Relaxed point defects in Sr6ZrO8 (Fm-3m)

Each is one defect in a periodic cell, named by the atoms that it adds and removes. Nearby atoms may have rearranged, and its site needn't be the most stable one. Unless it was free, the lattice is the bulk crystal's, which may come from another functional.

One interstitial Cu atom (CuO32Sr24Zr4, charge +3, atomic moments summing to 1.8 μB), loosely relaxed in r2SCAN:
61
Lattice="0 10.1455 0 -10.1455 0 0 0 0 10.1455" pbc="T T T"
O -3.013 5.055 0.046
O -5.091 7.13 0.043
Sr -2.532 7.615 0.002
O -0.014 10.134 2.129
Sr -5.088 2.376 2.376
Sr -7.769 5.055 2.374
O -7.617 2.525 2.526
O -2.572 2.528 2.526
Sr -0.026 2.496 2.493
Sr -2.529 5.051 2.503
O -7.613 7.571 2.532
Sr -5.089 7.617 2.5
O -2.559 7.582 2.549
Sr -0.014 7.623 2.507
Sr -7.653 10.116 2.489
Sr -2.525 10.127 2.511
O -5.13 5.015 2.839
O -0.018 5.056 2.954
O -5.093 10.127 2.954
Cu -5.618 4.527 4.53
Sr -2.53 2.503 5.049
O -5.129 2.835 5.014
O -7.309 5.018 5.014
Zr -0.205 5.052 5.049
Zr -5.092 9.941 5.049
O -7.187 10.129 5.049
O -3.013 0.045 5.055
Sr -7.772 2.377 5.054
O -0.02 2.957 5.052
O -2.188 5.084 5.083
O -10.1 7.131 5.051
Sr -7.643 7.619 5.057
Sr -2.494 7.652 5.067
O -5.061 7.958 5.081
O -5.09 0.048 7.127
O -10.1 5.055 7.127
Sr -2.531 0.002 7.616
O -7.613 2.527 7.57
Sr -5.088 2.503 7.617
Sr -0.012 2.511 7.623
O -2.557 2.55 7.58
Sr -7.645 5.051 7.615
Sr -10.142 7.615 7.612
O -7.594 7.581 7.587
O -2.552 7.592 7.591
Sr -5.075 7.655 7.65
Sr -7.635 10.126 7.619
Sr -2.494 5.069 7.653
O -5.062 5.085 7.954
O -0.011 10.135 7.984
Zr -5.09 5.052 9.936
O -0.014 2.13 10.132
Sr -7.652 2.495 10.116
Sr -2.525 2.51 10.125
O -5.093 2.958 10.127
O -7.184 5.054 10.125
Sr -7.637 7.622 10.132
O -0.013 7.985 10.131
O -8.015 10.133 10.129
O -2.16 10.135 10.135
Zr -0.019 10.126 10.124

One interstitial Cu atom (CuO32Sr24Zr4, charge +2, atomic moments summing to 0.9 μB), loosely relaxed in r2SCAN:
61
Lattice="0 10.1455 0 -10.1455 0 0 0 0 10.1455" pbc="T T T"
O -2.984 5.059 0.041
O -5.086 7.162 0.041
Sr -2.533 7.611 0.008
O -0.019 10.125 2.132
Sr -5.097 2.39 2.394
Sr -7.752 5.047 2.399
O -7.638 2.504 2.506
O -2.564 2.528 2.529
Sr -0.028 2.494 2.508
Sr -2.553 5.061 2.504
O -7.619 7.581 2.525
Sr -5.087 7.594 2.506
Sr -0.01 7.61 2.518
Sr -7.652 10.115 2.511
Sr -2.533 10.137 2.516
O -5.111 5.037 2.611
O -2.547 7.6 2.553
O -0.02 5.052 2.959
O -5.092 10.126 2.959
Cu -5.611 4.523 4.391
O -5.156 2.769 5.019
O -7.364 4.989 5.015
O -3.005 0.046 5.059
Sr -7.722 2.425 5.055
Sr -2.583 2.525 5.061
O -0.029 2.955 5.056
Zr -0.174 5.047 5.058
O -2.169 5.091 5.088
O -10.097 7.14 5.059
Sr -7.617 7.563 5.055
Sr -2.499 7.647 5.073
O -5.053 7.981 5.089
Zr -5.099 9.976 5.059
O -7.191 10.118 5.058
O -5.091 0.045 7.149
O -10.099 5.055 7.146
Sr -2.542 0.009 7.609
O -7.626 2.518 7.593
Sr -5.095 2.536 7.581
O -2.555 2.549 7.597
Sr -0.013 2.513 7.608
Sr -7.607 5.049 7.58
Sr -10.135 7.604 7.609
O -7.595 7.589 7.592
O -2.548 7.597 7.598
Sr -7.634 10.131 7.61
Sr -2.508 5.069 7.657
Sr -5.076 7.638 7.658
O -5.05 5.095 8.023
O -0.017 10.129 7.988
Zr -5.089 5.057 10.031
O -0.019 2.125 10.132
Sr -7.647 2.5 10.117
Sr -2.535 2.511 10.135
O -5.089 2.954 10.129
O -7.192 5.057 10.129
Sr -7.634 7.609 10.131
O -0.015 7.983 10.135
O -8.021 10.127 10.134
O -2.163 10.13 10.133
Zr -0.018 10.128 10.13

One interstitial Cu atom (CuO64Sr48Zr8, charge +1), relaxed in r2SCAN:
121
Lattice="-10.1455 0 10.1455 0 10.1455 10.1455 -10.1455 10.1455 0" pbc="T T T"
Sr -7.608 7.613 0.004
O -5.072 5.073 2.144
O -10.14 10.158 2.142
Sr -2.529 0.021 2.534
Sr -5.067 2.54 2.536
O -2.533 2.541 2.536
Sr -7.583 5.073 2.516
Sr -10.122 7.664 2.546
O -7.605 7.608 2.556
Zr -5.075 0.007 5.08
O -5.087 2.15 5.089
Sr -2.538 2.541 5.073
Zr -10.046 5.073 5.075
O -8.028 5.073 5.109
O -2.145 5.073 5.076
O -10.181 7.178 5.071
Sr -7.6 7.639 5.084
Sr -2.537 7.605 5.073
O -5.086 7.995 5.089
O -7.218 10.137 5.077
Zr -5.075 10.137 5.08
O -13.083 10.155 5.07
Sr -7.611 12.682 5.08
O -10.15 13.078 5.079
Zr -10.148 15.218 5.082
O -10.197 5.073 7.178
O -15.222 10.15 7.22
O -5.076 10.139 7.22
O -10.159 15.218 7.225
O -7.617 2.555 7.619
Sr -2.526 5.073 7.596
O -12.685 7.609 7.6
Sr -10.165 7.614 7.615
O -7.618 7.59 7.619
Sr -5.079 7.631 7.614
O -2.55 7.61 7.608
Sr -17.761 10.143 7.617
Sr -12.682 10.136 7.6
Sr -7.616 10.148 7.617
Sr -15.224 12.661 7.614
O -12.697 12.681 7.609
Sr -10.146 12.679 7.609
O -7.613 12.676 7.619
Sr -5.075 12.683 7.61
Sr -7.621 15.218 7.622
Sr -7.644 5.073 7.668
O -10.148 10.139 8.005
O -5.105 5.073 8.055
Zr -10.143 0.012 10.143
O -10.143 2.151 10.143
Sr -12.688 2.544 10.144
O -13.086 5.073 10.14
Zr -5.07 5.074 10.104
O -15.224 7.212 10.147
Sr -12.688 7.602 10.143
Sr -2.543 7.663 10.127
O -10.144 7.995 10.143
O -12.285 10.133 10.142
Zr -10.143 10.134 10.143
O -8.004 10.141 10.148
O -18.149 10.151 10.148
O -2.14 10.158 10.142
Sr -12.689 12.629 10.128
Sr -7.608 12.678 10.15
O -5.078 13.078 10.148
O -13.091 15.219 10.111
Zr -5.077 15.218 10.145
O -7.185 5.074 10.198
O -5.071 7.189 10.182
Sr -7.616 7.617 10.166
O -10.152 12.28 10.154
Sr -17.761 12.675 10.167
O -15.217 13.105 10.185
O -7.222 15.218 10.162
O -10.152 18.157 10.154
O -10.14 10.133 12.288
Sr -12.435 15.219 12.447
O -12.644 12.678 12.649
O -15.198 15.219 12.587
O -12.643 17.76 12.648
Sr -10.143 2.543 12.688
Sr -12.68 5.073 12.68
Sr -15.212 7.606 12.681
O -12.678 7.604 12.681
Sr -10.143 7.603 12.688
O -7.597 7.611 12.689
Sr -5.05 7.66 12.679
Sr -12.675 10.125 12.679
Sr -7.601 10.14 12.682
Sr -17.746 10.151 12.682
Sr -15.196 12.632 12.681
Sr -10.122 12.628 12.691
O -17.744 12.679 12.689
O -7.605 12.683 12.702
Sr -17.764 15.218 12.725
O -10.144 5.073 13.088
O -15.214 10.132 13.085
O -5.069 10.16 13.085
O -10.096 15.219 13.1
Cu -14.395 15.219 14.312
O -10.149 7.213 15.224
O -13.083 10.136 15.216
O -7.218 10.153 15.222
O -15.226 12.277 15.22
Sr -12.694 12.653 15.199
Sr -7.6 12.652 15.23
O -10.182 13.114 15.218
O -18.151 15.218 15.239
O -12.723 15.218 15.191
Sr -17.756 17.754 15.225
Sr -12.693 17.784 15.197
O -15.224 18.157 15.218
Sr -12.682 10.155 17.745
O -12.684 12.682 17.747
Sr -10.146 7.612 17.754
Sr -10.164 12.677 17.76
Sr -12.734 15.218 17.751
O -17.759 17.76 17.764
Sr -15.221 17.752 17.755
O -10.147 10.151 18.15
O -15.243 15.218 18.155

One interstitial Cu atom (CuO64Sr48Zr8, charge -1), relaxed in r2SCAN:
121
Lattice="-10.1455 0 10.1455 0 10.1455 10.1455 -10.1455 10.1455 0" pbc="T T T"
Zr 0 0 0
Sr -2.54 2.54 -0.001
Zr -5.072 5.073 0.029
O -10.145 10.145 2.141
O -5.074 5.074 2.179
Sr -2.54 -0.001 2.541
Sr -5.073 2.542 2.542
O -2.533 2.533 2.533
Sr 0 2.54 2.54
Sr -7.604 5.073 2.541
Sr -2.542 5.073 2.543
Sr -10.146 7.605 2.54
O -7.612 7.613 2.533
Sr -5.072 7.604 2.541
Zr -5.073 0.028 5.073
O -5.073 2.179 5.074
Sr -7.604 2.541 5.073
Sr -2.542 2.542 5.073
Zr -10.116 5.072 5.073
O -7.966 5.071 5.071
O -2.179 5.073 5.075
Zr -0.028 5.073 5.073
O -10.128 7.221 5.073
Sr -7.604 7.603 5.072
Sr -2.541 7.604 5.072
O -5.072 7.966 5.072
O -7.221 10.127 5.072
Zr -5.072 10.117 5.073
O -13.07 10.163 5.074
O -10.163 13.069 5.073
O -10.127 5.072 7.221
O -5.072 10.127 7.221
O -15.219 10.162 7.222
O -10.162 15.218 7.222
Sr -7.606 -0.001 7.605
Sr -10.145 2.539 7.606
O -7.611 2.533 7.613
Sr -5.072 2.54 7.605
Sr -7.603 5.073 7.603
Sr -2.541 5.073 7.605
O -12.68 7.608 7.608
Sr -10.144 7.605 7.605
O -7.61 7.613 7.612
Sr -5.07 7.603 7.603
O -2.53 7.612 7.612
Sr -12.686 10.144 7.606
Sr -7.606 10.146 7.605
Sr -2.54 10.147 7.606
O -12.677 12.678 7.613
Sr -10.143 12.685 7.606
O -7.607 12.682 7.609
O -5.071 5.071 7.966
O -10.146 10.145 8.005
O -10.145 2.14 10.146
O -7.221 5.072 10.126
Zr -5.073 5.072 10.117
O -5.073 7.221 10.127
Sr -12.686 7.605 10.144
Sr -7.606 7.604 10.146
Sr -2.541 7.605 10.146
O -10.146 8.004 10.146
O -18.151 10.145 10.146
O -12.285 10.145 10.145
Zr -10.145 10.145 10.145
O -8.005 10.145 10.145
O -2.141 10.145 10.146
O -10.145 12.285 10.145
Sr -17.751 12.685 10.147
Sr -12.685 12.685 10.146
Sr -7.605 12.685 10.145
O -15.218 13.069 10.129
O -13.069 15.218 10.13
Sr -7.606 17.75 10.145
O -10.146 18.15 10.146
O -13.07 5.073 10.164
O -15.219 7.222 10.162
O -5.073 13.069 10.164
O -7.221 15.218 10.162
O -15.218 15.218 12.183
O -10.145 10.145 12.286
O -12.678 7.613 12.678
Sr -10.143 7.605 12.686
O -7.607 7.608 12.682
Sr -17.751 10.147 12.685
Sr -12.685 10.147 12.686
Sr -7.605 10.145 12.685
O -17.754 12.683 12.683
Sr -15.218 12.712 12.712
O -12.683 12.682 12.682
Sr -10.147 12.685 12.686
O -7.613 12.679 12.679
Sr -17.724 15.219 12.712
Sr -12.712 15.218 12.712
Sr -15.217 17.724 12.712
O -12.682 17.754 12.682
O -10.164 5.073 13.07
O -15.218 10.128 13.069
O -5.073 10.164 13.07
O -10.129 15.218 13.069
O -10.163 7.222 15.218
O -13.069 10.129 15.219
O -7.222 10.162 15.218
O -15.219 12.184 15.219
Sr -17.725 12.711 15.218
Sr -12.712 12.712 15.218
O -10.128 13.069 15.218
O -18.252 15.216 15.218
Cu -15.211 15.221 15.213
O -12.183 15.219 15.219
Sr -17.724 17.723 15.218
Sr -12.712 17.724 15.217
O -15.218 18.253 15.218
Sr -15.217 12.711 17.725
Sr -17.724 15.219 17.724
Sr -12.712 15.218 17.725
Sr -15.216 17.724 17.724
O -12.682 12.683 17.754
Sr -20.288 17.75 17.751
O -17.751 17.755 17.754
O -10.146 10.145 18.151
O -15.219 15.217 18.253

One interstitial Cu atom (CuO64Sr48Zr8, atomic moments summing to 0.5 μB), relaxed in r2SCAN:
121
Lattice="-10.1455 0 10.1455 0 10.1455 10.1455 -10.1455 10.1455 0" pbc="T T T"
Zr -5.086 5.073 0.014
Sr -7.609 7.612 0.007
O -10.143 10.155 2.144
O -5.077 5.073 2.162
Sr -2.535 0.019 2.535
Sr -5.077 2.544 2.545
O -2.536 2.543 2.537
Sr -7.611 5.073 2.543
Sr -2.538 5.073 2.539
Sr -10.138 7.636 2.539
Sr -5.077 7.602 2.544
Sr -7.605 10.15 2.544
O -7.613 7.612 2.551
Zr -5.082 0.022 5.082
O -5.089 2.166 5.09
Sr -7.622 2.537 5.086
Sr -2.543 2.544 5.079
O -8.039 5.073 5.099
O -2.161 5.073 5.079
Zr -0.014 5.073 5.086
O -10.169 7.204 5.071
Sr -7.622 7.609 5.086
Sr -2.543 7.602 5.079
O -5.088 7.979 5.09
O -7.224 10.132 5.079
Zr -5.082 10.123 5.083
O -13.083 10.165 5.074
O -10.157 13.074 5.08
O -10.196 5.073 7.198
O -5.078 10.132 7.226
O -15.223 10.158 7.225
O -10.168 15.218 7.232
Sr -7.614 0.003 7.615
O -7.624 2.55 7.625
Sr -5.085 2.537 7.623
Sr -7.638 5.073 7.639
Sr -2.541 5.073 7.613
O -12.695 7.607 7.6
Sr -10.167 7.606 7.611
O -7.624 7.596 7.625
Sr -5.085 7.609 7.623
O -2.549 7.612 7.615
Sr -0.006 7.612 7.61
Sr -12.688 10.142 7.606
Sr -7.614 10.142 7.615
Sr -2.543 10.149 7.606
O -12.695 12.679 7.615
Sr -10.151 12.679 7.61
O -7.617 12.677 7.618
Sr -7.614 15.218 7.616
O -5.097 5.073 8.04
O -10.149 10.139 8.007
Zr -10.146 0.01 10.147
O -10.145 2.15 10.146
Sr -12.689 2.547 10.143
O -13.087 5.073 10.142
Sr -12.689 7.599 10.143
Sr -2.538 7.636 10.139
O -10.145 7.996 10.146
O -12.288 10.136 10.144
Zr -10.146 10.135 10.146
O -2.143 10.155 10.144
O -10.149 12.278 10.15
Sr -12.683 12.655 10.139
Zr -15.212 15.218 10.148
O -13.076 15.218 10.12
O -7.197 5.073 10.198
O -15.224 7.217 10.157
O -5.07 7.205 10.17
Sr -7.61 7.606 10.168
O -8.006 10.139 10.15
O -18.152 10.152 10.15
Sr -17.755 12.685 10.168
Sr -7.609 12.679 10.152
O -15.216 13.087 10.171
O -5.079 13.074 10.158
O -7.231 15.218 10.17
O -10.149 18.158 10.151
O -10.144 10.136 12.289
O -15.134 15.218 12.381
Sr -12.568 15.218 12.569
Sr -10.142 2.547 12.69
O -12.681 7.603 12.683
Sr -10.142 7.599 12.69
O -7.599 7.607 12.697
Sr -12.68 10.127 12.681
Sr -7.605 10.141 12.689
O -17.745 12.684 12.697
Sr -15.198 12.659 12.695
O -12.661 12.661 12.662
Sr -10.138 12.655 12.684
O -7.614 12.679 12.697
Sr -17.722 15.218 12.748
Sr -15.198 17.778 12.695
O -12.661 17.776 12.662
O -10.141 5.073 13.088
O -15.219 10.126 13.084
O -5.074 10.165 13.084
O -10.119 15.218 13.077
Cu -14.659 15.217 14.663
O -12.379 15.218 15.136
O -10.156 7.217 15.225
O -13.083 10.126 15.22
O -7.224 10.158 15.225
O -15.222 12.234 15.224
Sr -17.742 12.696 15.229
Sr -12.693 12.658 15.199
O -10.169 13.087 15.217
Zr -10.148 15.218 15.213
Sr -17.742 17.74 15.229
Sr -12.693 17.778 15.199
O -15.222 18.202 15.223
O -18.2 15.218 15.252
Sr -15.228 12.696 17.743
O -12.695 12.684 17.746
Sr -12.746 15.218 17.724
Sr -15.228 17.74 17.743
Sr -10.167 12.685 17.756
O -17.763 17.759 17.764
O -10.149 10.152 18.153
O -15.251 15.218 18.201
